Relaxed structures from a DFT study of H2O adsorbed on AlN(0001), with NH2 on three in four of the top Al atoms and NH3 on the rest

They can include metastable forms and reference structures, such as a clean host or a free molecule. Learned potentials proposed many of the starting structures, and made any amorphous part.

A slab (Al48H38N60O), relaxed in r2SCAN+rVV10 with the first 57 atoms held:
147
Lattice="10.7517 0 0 -5.3759 9.3113 0 0 0 29" pbc="T T F"
H 1.787 0.009 5
H -0.886 1.552 5
H 1.786 3.095 5
H 7.163 3.113 5
H 4.49 4.656 5
H 1.787 6.216 5
H 7.163 6.199 5
H -0.885 7.759 5
H 1.787 9.303 5
N 7.169 0.002 6.022
N 4.48 1.552 6.023
N 9.854 1.552 6.022
N 1.793 3.106 6.022
N 7.169 3.103 6.022
N -0.896 4.656 6.023
N 4.478 4.656 6.022
N -3.583 6.209 6.023
N 1.793 6.206 6.022
N -0.897 7.76 6.023
N 4.48 7.759 6.023
N -3.583 9.31 6.023
Al 3.621 0.063 6.587
Al 0.896 1.552 6.617
Al 6.199 1.552 6.587
Al 3.62 3.041 6.587
Al -1.755 3.167 6.587
Al 0.823 4.656 6.587
Al 6.272 4.656 6.617
Al -1.755 6.144 6.587
Al 3.62 6.271 6.587
Al 0.896 7.76 6.617
Al 6.199 7.759 6.587
Al 3.621 9.248 6.587
N 3.584 0 8.482
N 8.96 0 8.482
N 0.896 1.552 8.482
N 6.272 1.552 8.482
N -1.792 3.104 8.482
N 3.584 3.104 8.482
N 0.896 4.656 8.482
N 6.272 4.656 8.482
N -1.792 6.207 8.482
N 3.584 6.207 8.482
N -4.48 7.759 8.482
N 0.896 7.759 8.482
Al 1.792 0 9.07
Al 7.168 0 9.07
Al -0.896 1.552 9.07
Al 4.48 1.552 9.07
Al 1.792 3.104 9.07
Al 7.168 3.104 9.07
Al -0.896 4.656 9.07
Al 4.48 4.656 9.07
Al -3.584 6.207 9.07
Al 1.792 6.207 9.07
Al -0.896 7.759 9.07
Al 4.48 7.759 9.07
N 1.791 0.007 10.946
N 7.163 6.203 10.946
N -0.889 7.757 10.946
N -0.892 1.549 10.951
N 4.48 1.553 10.958
N 1.787 3.102 10.951
N 7.168 3.108 10.952
N -0.894 4.654 10.958
N 4.484 4.651 10.951
N 1.794 6.212 10.95
N 4.478 7.759 10.958
N 1.787 9.31 10.951
Al 8.953 0.004 11.564
Al 0.895 1.553 11.583
Al 6.277 1.555 11.567
Al 3.576 3.107 11.568
Al 8.96 3.097 11.566
Al 0.904 4.661 11.566
Al 6.27 4.654 11.582
Al -1.797 6.211 11.553
Al 3.585 6.198 11.566
Al -4.474 7.763 11.552
Al 0.898 7.758 11.583
Al -1.793 9.304 11.554
N -1.784 3.096 13.449
N 0.903 4.673 13.45
N -1.804 6.211 13.429
N 3.597 6.192 13.45
N -4.472 7.767 13.429
N -1.79 9.298 13.429
N 3.571 9.31 13.447
N 0.896 1.552 13.462
N 6.274 1.564 13.452
N 3.566 3.099 13.453
N 6.272 4.657 13.461
N 0.898 7.757 13.462
Al 4.474 1.544 13.973
Al -0.898 4.663 13.966
Al 4.484 7.759 13.961
Al 1.8 0.004 14.067
Al 7.155 0.004 14.089
Al 9.857 1.538 14.088
Al 1.77 3.11 14.085
Al 7.178 3.113 14.088
Al 4.488 4.633 14.09
Al 1.811 6.222 14.088
Al 7.158 6.215 14.057
Al -0.895 7.75 14.064
N 1.88 0.088 15.927
N 7.01 0.051 15.932
N 9.887 1.389 15.931
N 4.426 1.459 15.903
N 1.583 3.16 15.928
N 7.294 3.228 15.932
N 4.523 4.431 15.925
N -0.912 4.727 15.899
N 7.11 6.217 15.937
N 1.955 6.348 15.927
N -0.855 7.634 15.926
N 4.577 7.77 15.886
H 5.212 0.871 16.209
H 3.522 1.02 16.179
H -0.125 4.166 16.242
H -1.8 4.326 16.223
H 7.153 5.222 16.177
H -0.84 5.725 16.185
H 5.405 7.232 16.176
H -0.012 8.111 16.241
H 4.685 8.745 16.195
H 1.033 0.547 16.259
H 4.527 2.407 16.276
H -2.77 6.593 16.3
H 3.727 7.369 16.288
H 7.179 0.91 16.433
H 9.059 1.105 16.433
H 7.945 2.636 16.427
H 1.805 4.026 16.401
H 3.657 4.132 16.352
H 2.633 5.766 16.4
H -1.6 8.131 16.401
H -3.5 8.506 16.406
H -0.34 2.068 16.466
H 1.883 2.385 16.503
H 6.433 3.325 16.456
H 1.149 6.467 16.525
H 1.979 8.572 16.462
H 4.983 5.054 16.576
H 6.283 6.333 17.666
O 5.67 6.321 18.432
H 6.174 5.938 19.153

A slab (Al48H38N60O), relaxed in r2SCAN+rVV10 with the first 57 atoms held:
147
Lattice="10.7517 0 0 -5.3759 9.3113 0 0 0 29" pbc="T T F"
H 1.787 0.009 5
H -0.886 1.552 5
H 1.786 3.095 5
H 7.163 3.113 5
H 4.49 4.656 5
H 1.787 6.216 5
H 7.163 6.199 5
H -0.885 7.759 5
H 1.787 9.303 5
N 7.169 0.002 6.022
N 4.48 1.552 6.023
N 9.854 1.552 6.022
N 1.793 3.106 6.022
N 7.169 3.103 6.022
N -0.896 4.656 6.023
N 4.478 4.656 6.022
N -3.583 6.209 6.023
N 1.793 6.206 6.022
N -0.897 7.76 6.023
N 4.48 7.759 6.023
N -3.583 9.31 6.023
Al 3.621 0.063 6.587
Al 0.896 1.552 6.617
Al 6.199 1.552 6.587
Al 3.62 3.041 6.587
Al -1.755 3.167 6.587
Al 0.823 4.656 6.587
Al 6.272 4.656 6.617
Al -1.755 6.144 6.587
Al 3.62 6.271 6.587
Al 0.896 7.76 6.617
Al 6.199 7.759 6.587
Al 3.621 9.248 6.587
N 3.584 0 8.482
N 8.96 0 8.482
N 0.896 1.552 8.482
N 6.272 1.552 8.482
N -1.792 3.104 8.482
N 3.584 3.104 8.482
N 0.896 4.656 8.482
N 6.272 4.656 8.482
N -1.792 6.207 8.482
N 3.584 6.207 8.482
N -4.48 7.759 8.482
N 0.896 7.759 8.482
Al 1.792 0 9.07
Al 7.168 0 9.07
Al -0.896 1.552 9.07
Al 4.48 1.552 9.07
Al 1.792 3.104 9.07
Al 7.168 3.104 9.07
Al -0.896 4.656 9.07
Al 4.48 4.656 9.07
Al -3.584 6.207 9.07
Al 1.792 6.207 9.07
Al -0.896 7.759 9.07
Al 4.48 7.759 9.07
N 1.791 0.006 10.945
N 7.162 6.202 10.947
N -0.889 7.758 10.945
N -0.894 1.549 10.951
N 4.481 1.554 10.958
N 1.787 3.103 10.951
N 7.168 3.109 10.952
N -0.895 4.654 10.957
N 4.483 4.652 10.951
N 1.795 6.213 10.95
N 4.478 7.758 10.958
N 1.788 9.31 10.952
Al 8.953 0.002 11.567
Al 0.894 1.551 11.577
Al 6.278 1.556 11.568
Al 3.577 3.108 11.566
Al 8.96 3.097 11.566
Al 0.903 4.663 11.563
Al 6.269 4.654 11.586
Al -1.797 6.212 11.552
Al 3.586 6.198 11.568
Al -4.473 7.762 11.554
Al 0.898 7.759 11.583
Al -1.792 9.305 11.553
N 0.903 4.676 13.447
N -1.802 6.213 13.426
N -4.468 7.768 13.43
N -1.788 9.301 13.428
N 0.892 1.549 13.454
N 6.276 1.565 13.453
N -1.782 3.097 13.451
N 3.563 3.099 13.452
N 6.267 4.655 13.466
N 3.598 6.192 13.452
N 0.899 7.759 13.462
N 3.573 9.306 13.452
Al 4.475 1.546 13.971
Al -0.897 4.667 13.966
Al 4.491 7.755 13.972
Al 1.802 0.004 14.063
Al 7.155 0.005 14.09
Al 9.857 1.536 14.085
Al 1.762 3.105 14.064
Al 7.179 3.115 14.091
Al 4.48 4.631 14.099
Al 1.813 6.225 14.088
Al 7.162 6.213 14.064
Al -0.895 7.751 14.062
N 1.882 0.109 15.924
N 7.011 0.064 15.934
N 9.903 1.391 15.93
N 4.426 1.49 15.903
N 1.577 3.172 15.918
N 7.315 3.221 15.934
N 4.57 4.471 15.939
N -0.909 4.752 15.9
N 7.069 6.233 15.926
N 1.939 6.372 15.928
N -0.847 7.653 15.925
N 4.589 7.747 15.904
H 1.034 0.577 16.241
H 5.221 0.921 16.222
H 3.531 1.035 16.181
H -0.111 4.208 16.245
H -1.795 4.346 16.225
H 7.129 5.265 16.241
H -0.853 5.756 16.172
H 5.423 7.189 16.181
H -0.024 8.171 16.231
H 4.696 8.72 16.216
H 4.507 2.448 16.26
H 1.953 4.041 16.273
H 3.721 7.347 16.272
H 7.19 0.93 16.419
H 9.076 1.113 16.436
H 1.993 2.409 16.439
H 7.986 2.636 16.41
H 5.2 5.092 16.43
H -2.9 6.684 16.385
H -1.613 8.121 16.395
H -3.515 8.528 16.405
H -0.329 2.087 16.45
H 6.467 3.304 16.48
H 3.78 4.317 16.549
H 2.55 5.776 16.468
H 1.101 6.532 16.471
H 1.985 8.589 16.466
H 1.658 3.809 18.246
O 2.426 4.267 18.608
H 2.078 4.823 19.31

A slab (Al48H38N60O), relaxed in r2SCAN+rVV10 with the first 57 atoms held:
147
Lattice="10.7517 0 0 -5.3759 9.3113 0 0 0 29" pbc="T T F"
H 1.787 0.009 5
H -0.886 1.552 5
H 1.786 3.095 5
H 7.163 3.113 5
H 4.49 4.656 5
H 1.787 6.216 5
H 7.163 6.199 5
H -0.885 7.759 5
H 1.787 9.303 5
N 7.169 0.002 6.022
N 4.48 1.552 6.023
N 9.854 1.552 6.022
N 1.793 3.106 6.022
N 7.169 3.103 6.022
N -0.896 4.656 6.023
N 4.478 4.656 6.022
N -3.583 6.209 6.023
N 1.793 6.206 6.022
N -0.897 7.76 6.023
N 4.48 7.759 6.023
N -3.583 9.31 6.023
Al 3.621 0.063 6.587
Al 0.896 1.552 6.617
Al 6.199 1.552 6.587
Al 3.62 3.041 6.587
Al -1.755 3.167 6.587
Al 0.823 4.656 6.587
Al 6.272 4.656 6.617
Al -1.755 6.144 6.587
Al 3.62 6.271 6.587
Al 0.896 7.76 6.617
Al 6.199 7.759 6.587
Al 3.621 9.248 6.587
N 3.584 0 8.482
N 8.96 0 8.482
N 0.896 1.552 8.482
N 6.272 1.552 8.482
N -1.792 3.104 8.482
N 3.584 3.104 8.482
N 0.896 4.656 8.482
N 6.272 4.656 8.482
N -1.792 6.207 8.482
N 3.584 6.207 8.482
N -4.48 7.759 8.482
N 0.896 7.759 8.482
Al 1.792 0 9.07
Al 7.168 0 9.07
Al -0.896 1.552 9.07
Al 4.48 1.552 9.07
Al 1.792 3.104 9.07
Al 7.168 3.104 9.07
Al -0.896 4.656 9.07
Al 4.48 4.656 9.07
Al -3.584 6.207 9.07
Al 1.792 6.207 9.07
Al -0.896 7.759 9.07
Al 4.48 7.759 9.07
N 1.788 0.004 10.946
N 1.789 3.1 10.947
N 4.485 4.653 10.949
N -0.89 7.76 10.949
N -0.894 1.552 10.953
N 4.482 1.553 10.957
N 7.169 3.108 10.952
N -0.896 4.655 10.956
N 1.79 6.21 10.95
N 7.163 6.204 10.95
N 4.48 7.758 10.958
N 1.79 9.309 10.95
Al 8.956 0.001 11.563
Al 0.897 1.553 11.579
Al 6.28 1.554 11.566
Al 3.578 3.108 11.56
Al 8.959 3.103 11.568
Al 0.901 4.654 11.564
Al 6.272 4.654 11.584
Al -1.795 6.213 11.558
Al 3.583 6.198 11.562
Al -4.474 7.761 11.563
Al 0.898 7.76 11.581
Al -1.797 9.308 11.556
N 3.573 0 13.432
N 3.576 3.104 13.44
N 0.902 4.652 13.444
N -1.796 6.216 13.433
N 3.586 6.192 13.442
N -4.476 7.764 13.445
N 3.579 9.308 13.447
N 0.895 1.554 13.455
N 6.28 1.558 13.452
N -1.785 3.107 13.457
N 6.274 4.651 13.464
N 0.902 7.761 13.461
Al 4.475 1.547 13.962
Al -0.889 4.67 13.989
Al 4.48 7.752 13.977
Al 1.784 0.002 14.087
Al 7.163 0.001 14.086
Al -0.891 1.555 14.059
Al 1.793 3.095 14.089
Al 7.18 3.112 14.094
Al 4.485 4.639 14.075
Al -3.586 6.211 14.072
Al 1.794 6.208 14.073
Al -0.896 7.765 14.064
N 7.069 0.038 15.938
N -0.867 1.509 15.934
N 4.508 1.551 15.9
N 1.848 3.041 15.92
N 7.316 3.176 15.931
N 4.537 4.486 15.933
N -0.889 4.843 15.916
N 7.061 6.224 15.93
N 1.883 6.258 15.935
N 4.472 7.582 15.915
N -0.888 7.712 15.922
N -3.585 9.29 15.932
H -0.892 5.87 16.134
H 9.089 0.945 16.221
H -0.037 0.957 16.158
H 5.33 1.023 16.213
H 4.549 2.544 16.198
H 5.324 7.035 16.165
H 3.598 7.074 16.175
H 3.667 1.103 16.262
H -1.733 4.427 16.31
H 5.338 4.964 16.331
H 1.868 5.31 16.305
H 7.188 5.265 16.253
H -1.706 8.193 16.29
H -0.095 8.242 16.273
H 1.785 0.851 16.444
H 7.25 0.905 16.424
H 8.082 2.727 16.414
H -0.096 4.419 16.388
H 3.744 4.898 16.41
H -2.964 6.747 16.403
H 1.087 6.71 16.371
H 4.507 8.467 16.406
H 1.078 2.84 16.541
H 2.646 3.313 16.47
H -3.842 8.517 16.525
H 1.997 8.57 16.507
H 6.523 3.24 16.553
H -0.739 2.465 17.411
O -0.594 3.059 18.199
H -0.484 2.472 18.951
